Relaxed structures: Y3PdIn2Al3

In Y3PdIn2Al3, every Pd atom was replaced by Zn or Rh. Each began in the structure of Y3PdIn2Al3, and the atoms and the lattice relaxed within its symmetry.

Y3PdIn2Al3 (P-62m), relaxed in optPBE-vdW (VASP):
{"group": "P-62m", "cell": {"a": 7.214, "c": 4.445}, "sites": [["Al", "3g", 0, 0.7735, 0.5], ["In", "2d", "1/3", "2/3", 0.5], ["Pd", "1a", 0, 0, 0], ["Y", "3f", 0, 0.4055, 0]]}

Y3PdIn2Al3 (P-62m), relaxed in LDA (Quantum ESPRESSO):
{"group": "P-62m", "cell": {"a": 7.05, "c": 4.329}, "sites": [["Al", "3g", 0, 0.7726, 0.5], ["In", "2d", "1/3", "2/3", 0.5], ["Pd", "1a", 0, 0, 0], ["Y", "3f", 0, 0.4061, 0]]}

Y3PdIn2Al3 (P-62m), relaxed in SCAN (VASP):
{"group": "P-62m", "cell": {"a": 7.167, "c": 4.377}, "sites": [["Al", "3g", 0, 0.7739, 0.5], ["In", "2d", "1/3", "2/3", 0.5], ["Pd", "1a", 0, 0, 0], ["Y", "3f", 0, 0.406, 0]]}

Y3ZnIn2Al3 (P-62m), relaxed in PBEsol (our DFT code):
{"group": "P-62m", "cell": {"a": 7.243, "c": 4.286}, "sites": [["Al", "3g", 0, 0.7665, 0.5], ["In", "2d", "1/3", "2/3", 0.5], ["Y", "3f", 0, 0.395, 0], ["Zn", "1a", 0, 0, 0]]}

Y3ZnIn2Al3 (P-62m), relaxed in optPBE-vdW (VASP):
{"group": "P-62m", "cell": {"a": 7.348, "c": 4.357}, "sites": [["Al", "3g", 0, 0.7664, 0.5], ["In", "2d", "1/3", "2/3", 0.5], ["Y", "3f", 0, 0.3942, 0], ["Zn", "1a", 0, 0, 0]]}

Y3ZnIn2Al3 (P-62m), relaxed in LDA (Quantum ESPRESSO):
{"group": "P-62m", "cell": {"a": 7.17, "c": 4.233}, "sites": [["Al", "3g", 0, 0.7662, 0.5], ["In", "2d", "1/3", "2/3", 0.5], ["Y", "3f", 0, 0.3945, 0], ["Zn", "1a", 0, 0, 0]]}

Y3RhIn2Al3 (P-62m), relaxed in optPBE-vdW (VASP):
{"group": "P-62m", "cell": {"a": 7.219, "c": 4.416}, "sites": [["Al", "3g", 0, 0.7782, 0.5], ["In", "2d", "1/3", "2/3", 0.5], ["Rh", "1a", 0, 0, 0], ["Y", "3f", 0, 0.3986, 0]]}

Y3RhIn2Al3 (P-62m), relaxed in LDA (Quantum ESPRESSO):
{"group": "P-62m", "cell": {"a": 7.044, "c": 4.316}, "sites": [["Al", "3g", 0, 0.777, 0.5], ["In", "2d", "1/3", "2/3", 0.5], ["Rh", "1a", 0, 0, 0], ["Y", "3f", 0, 0.4003, 0]]}

Y3RhIn2Al3 (P-62m), relaxed in SCAN (VASP):
{"group": "P-62m", "cell": {"a": 7.176, "c": 4.347}, "sites": [["Al", "3g", 0, 0.7789, 0.5], ["In", "2d", "1/3", "2/3", 0.5], ["Rh", "1a", 0, 0, 0], ["Y", "3f", 0, 0.401, 0]]}
